Relaxed surfaces of CsOs2As2 (I4/mmm)

Miller indices refer to the conventional cell with roughly a = 4.2 Å, c = 14.5 Å. A slab's termination, or an adsorbate's site, needn't be the most stable one. Unless it was free, the lattice is the bulk crystal's, which may come from another functional.

A (001) slab with Cs beyond the crystal's formula (As4Cs3Os4), relaxed in r2SCAN:
11
Lattice="3.9789 0 0 0 3.9789 0 0 0 31.5913" pbc="T T F"
Cs 0 0 8.546
As 1.989 1.989 10.583
Os 1.989 0 12.002
Os 0 1.989 12.002
As 0 0 13.433
Cs 1.989 1.989 15.796
As 0 0 18.158
Os 1.989 0 19.59
Os 0 1.989 19.59
As 1.989 1.989 21.009
Cs 0 0 23.045
